Fr2ZnH4 (I4/mmm)

This crystal was derived from Fr2MgH4 (I4/mmm; itself a constructed crystal) by replacing Mg by Zn.

Method
We optimised the atoms and lattice with plane-wave r2SCAN in our DFT code, keeping the symmetry. We then ran the hybrid HSE06 (our DFT code) and AM05+SOC (VASP) on the result. For comparison we relaxed it with PBEsol (our DFT code).

Computing times, on virtual CPUs of a shared AMD EPYC server
Method | k-points | One run
r2SCAN (our DFT code) | 6×6×6 | 27 s on 1 CPU
PBEsol (our DFT code) | 6×6×6 | 20 s on 1 CPU
AM05+SOC (VASP) | 6×6×6 | not given
r2SCAN+SOC (our DFT code) | 6×6×6 | 45 s on 1 CPU
DD-r2SCANH (VASP) | 3×3×3 | not given
HSE06 (our DFT code) | 4×4×4 | 43 s on 1 CPU
One run is the wall time to compute the 7-atom cell from scratch, at fixed geometry with those k-points, plus any analysis of its bands, orbitals and charges, which differs between methods. One run of DD-r2SCANH (VASP) leaves out the run for its permittivity. Semilocal runs correct the energies, forces and stresses of HSE06 (our DFT code) for a coarse k-mesh, and a single run's time leaves them out.

The HSE06 k-mesh is coarse, which can put its gap about 0.05 eV off.

Properties
Property | Method and value
Band gap (eV) | r2SCAN gives 1.65, HSE06 gives 2.11, PBEsol gives 1.20, AM05+SOC gives 1.12
Formation energy (eV/atom) | r2SCAN gives −0.123, PBEsol gives −0.099
Volume per atom (Å³) | r2SCAN gives 19.56, PBEsol gives 18.26
Bulk modulus (GPa) | PBEsol gives 16
Harmonic-mean electron mass (m_e) | r2SCAN gives 0.329, HSE06 gives 0.323, PBEsol gives 0.293
Harmonic-mean hole mass (m_e) | r2SCAN gives 1.17, HSE06 gives 1.09, PBEsol gives 0.86
Mean electronic permittivity | r2SCAN gives 4.49, PBEsol gives 5.52
Shear modulus (GPa) | PBEsol gives 13

In r2SCAN the gap is indirect. The hybrid DD-r2SCANH in the program VASP disagrees on the band gap, giving 2.95 eV. The machine-learned potential PET-MAD-S 1.6 has no result, as it relaxes the parent to another structure.

Stability
At 0 K, r2SCAN finds it unstable, with imaginary vibration at the zone centre (down to 536i cm⁻¹).

Structure
The crystal is tetragonal (I4/mmm). Its primitive cell in extended XYZ format, in Å:
7
Lattice="-4.3071 0 0 0 4.3071 0 2.1535 -2.1535 -7.3795" pbc="T T T"
H 0 2.154 0
H -2.154 0 0
H -2.154 2.154 -5.701
H 0 0 -1.678
Zn 0 0 0
Fr -2.154 2.154 -2.097
Fr 0 0 -5.282

Fr has 8 H at 3.01 to 3.07 Å; Zn has 6 H at 1.68 to 2.15 Å.